Relaxed point defects in Ca2Pd2Ga (Fdd2)

Each is one defect in a periodic cell, named by the atoms that it adds and removes. Nearby atoms may have rearranged, and its site needn't be the most stable one. Unless it was free, the lattice is the bulk crystal's, which may come from another functional.

One Ca vacancy (Ca23Ga12Pd24), relaxed in r2SCAN:
59
Lattice="-9.9615 0 0 0 -7.6934 -8.4729 0 0 16.9457" pbc="T T T"
Ca -6.791 -6.825 -7.156
Pd -9.15 -5.778 -5.605
Ca -1.674 -6.96 -4.21
Pd -6.624 -5.867 -4.241
Pd -4.139 -5.739 -2.831
Ca -9.159 -4.597 -2.828
Ga -2.496 -3.832 -2.764
Ca -5.785 -3.101 -2.829
Ca -6.648 -6.935 -1.418
Pd -1.668 -5.794 -1.416
Pd -3.293 -1.848 -1.423
Ga -0.02 -7.667 -1.334
Pd -9.128 -5.701 -0.012
Ca -4.154 -4.574 0
Ca -0.819 -3.061 0.011
Pd -5.814 -1.939 -0.013
Ga -7.467 -3.824 0.068
Ca -1.686 -6.946 1.4
Pd -6.626 -5.802 1.387
Pd -8.306 -1.845 1.389
Ca -3.34 -0.709 1.42
Ga -0.053 -0.024 1.503
Pd -4.141 -5.726 2.807
Ca -9.139 -4.596 2.831
Ca -5.793 -3.077 2.817
Ga -2.481 -3.856 2.904
Pd -0.827 -1.988 2.873
Ca -6.627 -6.973 4.198
Pd -1.648 -5.825 4.233
Pd -3.3 -1.895 4.249
Ca -8.295 -0.759 4.233
Ga -4.967 -0.03 4.305
Pd -9.055 -5.769 5.57
Ca -4.157 -4.599 5.652
Ga -7.492 -3.831 5.715
Pd -5.815 -1.981 5.652
Ca -0.731 -3.211 5.795
Pd -6.603 -5.841 6.934
Pd -8.303 -1.808 7.019
Ca -1.551 -6.855 7.116
Ca -3.323 -0.8 7.079
Pd -4.16 -5.728 8.457
Ga -2.52 -3.852 8.539
Ca -5.988 -3.208 8.486
Pd -0.879 -1.92 8.465
Pd -1.691 -5.824 9.92
Pd -3.352 -1.906 9.879
Ca -8.3 -0.706 9.864
Ga -4.99 -0.011 9.955
Ca -0.717 -3.191 11.148
Pd -5.839 -2.001 11.247
Ca -4.151 -4.61 11.297
Ga -7.456 -3.903 11.438
Pd -8.319 -1.899 12.66
Ca -3.256 -0.771 12.702
Ga -9.954 -0.008 12.737
Pd -0.822 -1.974 14.085
Ca -8.282 -0.78 15.491
Ga -4.959 0 15.578
